Relaxed surfaces of Fe2GeO4 (Pnma)

Miller indices refer to the conventional cell with roughly a = 10.6 Å, b = 6.1 Å, c = 5.0 Å. A slab's termination, or an adsorbate's site, needn't be the most stable one. Unless it was free, the lattice is the bulk crystal's, which may come from another functional.

A (100) slab with OH added as an adsorbate (8 Fe, 4 Ge, 1 H and 17 O atoms, net moment 1 μB), relaxed in r2SCAN+U with the first 9 atoms held:
30
Lattice="5.0012 0 0 0 6.1497 0 0 0 24.1378" pbc="T T F"
Fe 4.754 1.531 6.275
O 3.944 3.208 6.389
O 3.945 6.004 6.387
Ge 4.698 4.606 7.113
O 1.421 4.606 7.308
O 1.134 1.532 7.659
Fe 2.501 3.108 8.165
Fe 2.501 6.103 8.17
O 3.91 4.607 8.725
O 3.571 1.536 9.13
Ge 0.312 1.529 9.275
O 1.111 0.134 9.978
O 1.129 2.908 9.992
Fe 0.052 4.61 10.51
Fe 2.561 1.562 11.136
O 3.627 3.269 11.664
O 3.609 6.036 11.687
Ge 2.806 4.642 12.389
O 1.065 4.635 12.52
O 1.405 1.57 12.902
Fe 0.014 0.056 13.482
Fe 0.016 3.075 13.482
O 3.624 4.634 14.005
O 3.948 1.572 14.33
Ge 2.221 1.563 14.495
O 1.523 0.076 15.131
O 1.52 3.041 15.156
Fe 2.463 4.637 15.578
O 3.488 4.702 17.064
H 3.857 3.912 17.468

A (100) slab with OH added as an adsorbate (8 Fe, 4 Ge, 1 H and 17 O atoms, net moment 1 μB), relaxed in r2SCAN+U with the first 9 atoms held:
30
Lattice="5.0012 0 0 0 6.1497 0 0 0 24.1378" pbc="T T F"
Fe 4.754 1.531 6.275
O 3.944 3.208 6.389
O 3.945 6.004 6.387
Ge 4.698 4.606 7.113
O 1.421 4.606 7.308
O 1.134 1.532 7.659
Fe 2.501 3.108 8.165
Fe 2.501 6.103 8.17
O 3.91 4.607 8.725
O 3.571 1.535 9.129
Ge 0.313 1.528 9.275
O 1.116 0.137 9.98
O 1.125 2.91 9.991
Fe 0.054 4.608 10.507
Fe 2.565 1.558 11.137
O 3.625 3.261 11.662
O 3.618 6.026 11.681
Ge 2.809 4.637 12.388
O 1.068 4.63 12.517
O 1.415 1.563 12.903
Fe 0.021 0.049 13.476
Fe 0.02 3.066 13.475
O 3.625 4.628 14.005
O 3.957 1.56 14.331
Ge 2.231 1.555 14.497
O 1.53 0.071 15.135
O 1.527 3.035 15.152
Fe 2.467 4.627 15.583
O 3.472 4.676 17.083
H 3.698 3.883 17.574

A (100) slab with O added as an adsorbate (8 Fe, 4 Ge and 17 O atoms, net moment 20 μB), relaxed in r2SCAN+U with the first 9 atoms held:
29
Lattice="5.0012 0 0 0 6.1497 0 0 0 24.1378" pbc="T T F"
Fe 4.754 1.531 6.275
O 3.944 3.208 6.389
O 3.945 6.004 6.387
Ge 4.698 4.606 7.113
O 1.421 4.606 7.308
O 1.134 1.532 7.659
Fe 2.501 3.108 8.165
Fe 2.501 6.103 8.17
O 3.91 4.607 8.725
O 3.57 1.548 9.14
Ge 0.312 1.508 9.257
O 1.11 0.074 9.893
O 1.189 2.91 9.885
Fe 0.035 4.605 10.438
Fe 2.509 1.792 11.125
O 3.623 3.521 11.57
O 3.533 0.158 11.8
O 1.047 4.75 12.412
Ge 2.811 4.822 12.42
O 0.936 1.899 12.493
Fe 4.991 0.414 13.235
Fe 0.145 3.244 13.557
O 3.771 4.771 13.96
O 3.886 1.829 14.16
O 1.384 0.235 14.507
O 1.58 3.132 15.115
Ge 2.427 1.533 15.164
Fe 2.434 4.956 15.639
O 2.926 0.512 16.48

A (100) slab with O added as an adsorbate (8 Fe, 4 Ge and 17 O atoms), relaxed in r2SCAN+U with the first 9 atoms held:
29
Lattice="5.0012 0 0 0 6.1497 0 0 0 24.1378" pbc="T T F"
Fe 4.754 1.531 6.275
O 3.944 3.208 6.389
O 3.945 6.004 6.387
Ge 4.698 4.606 7.113
O 1.421 4.606 7.308
O 1.134 1.532 7.659
Fe 2.501 3.108 8.165
Fe 2.501 6.103 8.17
O 3.91 4.607 8.725
O 3.567 1.531 9.199
Ge 0.319 1.531 9.28
O 1.142 0.128 9.945
O 1.141 2.931 9.943
Fe 0.107 4.622 10.479
Fe 2.515 1.602 11.179
O 3.692 3.34 11.615
O 3.784 6.102 11.84
Ge 2.92 4.692 12.431
O 1.177 4.665 12.489
O 1.239 1.577 12.644
Fe 0.015 2.964 13.286
Fe 0.262 0.159 13.391
O 3.779 4.513 14.028
O 4.095 1.432 14.318
O 1.571 6.079 14.859
Ge 2.795 1.168 15.476
Fe 2.653 4.598 15.634
O 2.21 2.767 15.881
O 3.356 6.049 16.589

A (100) slab with O added as an adsorbate (8 Fe, 4 Ge and 17 O atoms, net moment 2 μB), relaxed in r2SCAN+U with the first 9 atoms held:
29
Lattice="5.0012 0 0 0 6.1497 0 0 0 24.1378" pbc="T T F"
Fe 4.754 1.531 6.275
O 3.944 3.208 6.389
O 3.945 6.004 6.387
Ge 4.698 4.606 7.113
O 1.421 4.606 7.308
O 1.134 1.532 7.659
Fe 2.501 3.108 8.165
Fe 2.501 6.103 8.17
O 3.91 4.607 8.725
O 3.546 1.525 9.157
Ge 0.3 1.52 9.279
O 1.043 3.029 9.817
O 1.04 0.028 9.851
Fe 0.004 4.574 10.488
Fe 2.562 1.602 11.199
O 3.635 3.391 11.371
O 3.739 5.999 11.56
O 1.065 1.665 12.342
O 1.127 4.647 12.266
Ge 2.881 4.641 12.374
Fe 0.105 0.279 13.189
Fe 0.315 3.038 13.699
O 3.793 4.6 13.881
O 3.883 1.564 14
O 1.431 0.011 14.503
Ge 2.546 1.275 15.138
O 1.734 2.883 15.193
Fe 2.536 4.712 15.607
O 3.078 0.242 16.428

A (100) slab with O added as an adsorbate (8 Fe, 4 Ge and 17 O atoms, net moment 2 μB), relaxed in r2SCAN+U with the first 9 atoms held:
29
Lattice="5.0012 0 0 0 6.1497 0 0 0 24.1378" pbc="T T F"
Fe 4.754 1.531 6.275
O 3.944 3.208 6.389
O 3.945 6.004 6.387
Ge 4.698 4.606 7.113
O 1.421 4.606 7.308
O 1.134 1.532 7.659
Fe 2.501 3.108 8.165
Fe 2.501 6.103 8.17
O 3.91 4.607 8.725
O 3.555 1.527 9.171
Ge 0.301 1.531 9.271
O 1.144 0.156 9.968
O 1.144 2.906 9.964
Fe 0.068 4.619 10.512
Fe 2.482 1.531 11.235
O 3.576 3.219 11.57
O 3.569 6.012 11.604
Ge 2.821 4.618 12.397
O 1.086 4.54 12.459
O 1.271 1.553 12.56
Fe 4.973 2.854 13.226
Fe 0.242 0.034 13.565
O 3.702 4.5 13.946
O 3.984 1.486 14.211
O 1.596 6.103 14.965
Ge 2.831 1.21 15.505
Fe 2.721 4.628 15.658
O 2.287 2.804 15.985
O 3.526 6.078 16.532

A (100) slab with O added as an adsorbate (8 Fe, 4 Ge and 17 O atoms, net moment 2 μB), relaxed in r2SCAN+U with the first 9 atoms held:
29
Lattice="5.0012 0 0 0 6.1497 0 0 0 24.1378" pbc="T T F"
Fe 4.754 1.531 6.275
O 3.944 3.208 6.389
O 3.945 6.004 6.387
Ge 4.698 4.606 7.113
O 1.421 4.606 7.308
O 1.134 1.532 7.659
Fe 2.501 3.108 8.165
Fe 2.501 6.103 8.17
O 3.91 4.607 8.725
O 3.565 1.555 9.164
Ge 0.307 1.505 9.274
O 1.148 2.9 9.949
O 1.07 0.097 9.976
Fe 0.058 4.593 10.501
Fe 2.483 1.863 11.224
O 3.58 3.618 11.607
O 3.542 0.274 11.937
Ge 2.851 4.909 12.534
O 0.974 2.016 12.613
O 1.092 4.84 12.589
Fe 0.044 0.509 13.322
Fe 0.223 3.337 13.744
O 3.82 4.831 14.069
O 3.954 1.917 14.282
O 1.422 0.35 14.626
Ge 2.493 1.625 15.278
O 1.644 3.228 15.251
Fe 2.483 5.063 15.733
O 2.997 0.593 16.582

A (100) slab with O added as an adsorbate (8 Fe, 4 Ge and 17 O atoms), relaxed in r2SCAN+U with the first 9 atoms held:
29
Lattice="5.0012 0 0 0 6.1497 0 0 0 24.1378" pbc="T T F"
Fe 4.754 1.531 6.275
O 3.944 3.208 6.389
O 3.945 6.004 6.387
Ge 4.698 4.606 7.113
O 1.421 4.606 7.308
O 1.134 1.532 7.659
Fe 2.501 3.108 8.165
Fe 2.501 6.103 8.17
O 3.91 4.607 8.725
O 3.556 1.559 9.197
Ge 0.303 1.497 9.273
O 1.117 0.103 9.943
O 1.168 2.876 9.954
Fe 0.082 4.59 10.517
Fe 2.489 1.799 11.259
O 3.514 3.472 11.503
O 3.576 0.152 11.715
Ge 2.862 4.834 12.446
O 1.119 1.77 12.474
O 1.111 4.787 12.471
Fe 0.098 0.378 13.325
Fe 0.346 3.222 13.813
O 3.832 4.819 13.939
O 3.922 1.749 14.102
O 1.419 0.225 14.661
Ge 2.586 1.465 15.243
O 1.779 3.076 15.29
Fe 2.574 4.903 15.694
O 3.147 0.422 16.511

A (100) slab (8 Fe, 4 Ge and 16 O atoms), relaxed in r2SCAN+U with the first 9 atoms held:
28
Lattice="5.0012 0 0 0 6.1497 0 0 0 24.1378" pbc="T T F"
Fe 4.754 1.531 6.275
O 3.944 3.208 6.389
O 3.945 6.004 6.387
Ge 4.698 4.606 7.113
O 1.421 4.606 7.308
O 1.134 1.532 7.659
Fe 2.501 3.108 8.165
Fe 2.501 6.103 8.17
O 3.91 4.607 8.725
O 3.554 1.539 9.188
Ge 0.301 1.524 9.272
O 1.147 0.135 9.935
O 1.156 2.899 9.961
Fe 0.077 4.605 10.509
Fe 2.463 1.559 11.246
O 3.539 3.222 11.595
O 3.559 6.05 11.579
O 1.04 1.501 12.392
Ge 2.819 4.646 12.37
O 1.07 4.651 12.463
Fe 0.055 0.247 13.476
Fe 0.087 2.906 13.502
O 3.738 4.681 13.921
O 3.7 1.514 14.02
O 1.31 0.164 14.954
O 1.402 2.947 14.982
Fe 2.169 4.649 15.181
Ge 2.535 1.534 15.522

A (100) slab with O2H added as an adsorbate (8 Fe, 4 Ge, 1 H and 18 O atoms, net moment 1 μB), relaxed in r2SCAN+U with the first 9 atoms held:
31
Lattice="5.0012 0 0 0 6.1497 0 0 0 24.1378" pbc="T T F"
Fe 4.754 1.531 6.275
O 3.944 3.208 6.389
O 3.945 6.004 6.387
Ge 4.698 4.606 7.113
O 1.421 4.606 7.308
O 1.134 1.532 7.659
Fe 2.501 3.108 8.165
Fe 2.501 6.103 8.17
O 3.91 4.607 8.725
O 3.569 1.535 9.128
Ge 0.31 1.522 9.275
O 1.11 0.127 9.975
O 1.128 2.898 9.999
Fe 0.052 4.607 10.504
Fe 2.556 1.577 11.148
O 3.624 3.291 11.647
O 3.615 6.057 11.679
Ge 2.807 4.666 12.377
O 1.067 4.65 12.515
O 1.42 1.568 12.936
Fe 0.023 0.063 13.488
Fe 0.015 3.076 13.452
O 3.63 4.64 13.986
O 3.946 1.577 14.319
Ge 2.221 1.579 14.545
O 1.561 0.076 15.182
O 1.461 3.062 15.171
Fe 2.531 4.627 15.594
H 4.828 3.167 16.352
O 3.935 3.217 16.749
O 3.751 4.638 16.991

A (100) slab with O2H added as an adsorbate (8 Fe, 4 Ge, 1 H and 18 O atoms, net moment 1 μB), relaxed in r2SCAN+U with the first 9 atoms held:
31
Lattice="5.0012 0 0 0 6.1497 0 0 0 24.1378" pbc="T T F"
Fe 4.754 1.531 6.275
O 3.944 3.208 6.389
O 3.945 6.004 6.387
Ge 4.698 4.606 7.113
O 1.421 4.606 7.308
O 1.134 1.532 7.659
Fe 2.501 3.108 8.165
Fe 2.501 6.103 8.17
O 3.91 4.607 8.725
O 3.571 1.532 9.128
Ge 0.313 1.532 9.275
O 1.119 0.144 9.985
O 1.121 2.917 9.987
Fe 0.053 4.607 10.508
Fe 2.567 1.533 11.133
O 3.618 3.229 11.668
O 3.62 5.993 11.676
Ge 2.805 4.61 12.388
O 1.063 4.614 12.518
O 1.413 1.527 12.897
Fe 0.016 0.024 13.488
Fe 0.018 3.047 13.473
O 3.614 4.605 14.006
O 3.961 1.543 14.334
Ge 2.234 1.547 14.486
O 1.513 3.025 15.126
O 1.549 0.08 15.171
Fe 2.456 4.609 15.589
O 4.444 5.155 16.716
H 4.437 5.982 17.222
O 3.285 4.447 17.251

A (100) slab with O2H added as an adsorbate (8 Fe, 4 Ge, 1 H and 18 O atoms, net moment 1 μB), relaxed in r2SCAN+U with the first 9 atoms held:
31
Lattice="5.0012 0 0 0 6.1497 0 0 0 24.1378" pbc="T T F"
Fe 4.754 1.531 6.275
O 3.944 3.208 6.389
O 3.945 6.004 6.387
Ge 4.698 4.606 7.113
O 1.421 4.606 7.308
O 1.134 1.532 7.659
Fe 2.501 3.108 8.165
Fe 2.501 6.103 8.17
O 3.91 4.607 8.725
O 3.571 1.537 9.127
Ge 0.312 1.526 9.275
O 1.113 0.134 9.98
O 1.128 2.904 9.996
Fe 0.055 4.606 10.501
Fe 2.564 1.575 11.146
O 3.631 3.278 11.654
O 3.613 6.044 11.665
Ge 2.811 4.652 12.372
O 1.071 4.643 12.516
O 1.428 1.581 12.935
Fe 0.019 0.079 13.435
Fe 0.033 3.092 13.499
O 3.635 4.666 13.981
O 3.955 1.579 14.313
Ge 2.232 1.57 14.541
O 1.477 0.09 15.174
O 1.57 3.073 15.183
Fe 2.542 4.669 15.591
H 4.863 6.11 16.355
O 3.97 6.072 16.753
O 3.764 4.649 16.984

A (100) slab (8 Fe, 4 Ge and 16 O atoms), relaxed in r2SCAN+U with the first 9 atoms held:
28
Lattice="5.0012 0 0 0 6.1497 0 0 0 24.1378" pbc="T T F"
Fe 4.754 1.531 6.275
O 3.944 3.208 6.389
O 3.945 6.004 6.387
Ge 4.698 4.606 7.113
O 1.421 4.606 7.308
O 1.134 1.532 7.659
Fe 2.501 3.108 8.165
Fe 2.501 6.103 8.17
O 3.91 4.607 8.725
O 3.57 1.535 9.126
Ge 0.311 1.527 9.275
O 1.115 0.136 9.98
O 1.125 2.907 9.993
Fe 0.056 4.609 10.505
Fe 2.558 1.562 11.144
O 3.624 3.265 11.652
O 3.616 6.034 11.669
Ge 2.812 4.644 12.374
O 1.07 4.636 12.52
O 1.41 1.566 12.923
Fe 0.002 0.067 13.476
Fe 0.003 3.063 13.484
O 3.637 4.638 13.99
O 3.924 1.565 14.338
Ge 2.2 1.565 14.535
O 1.445 0.166 15.256
O 1.447 2.961 15.262
Fe 2.254 4.639 15.373
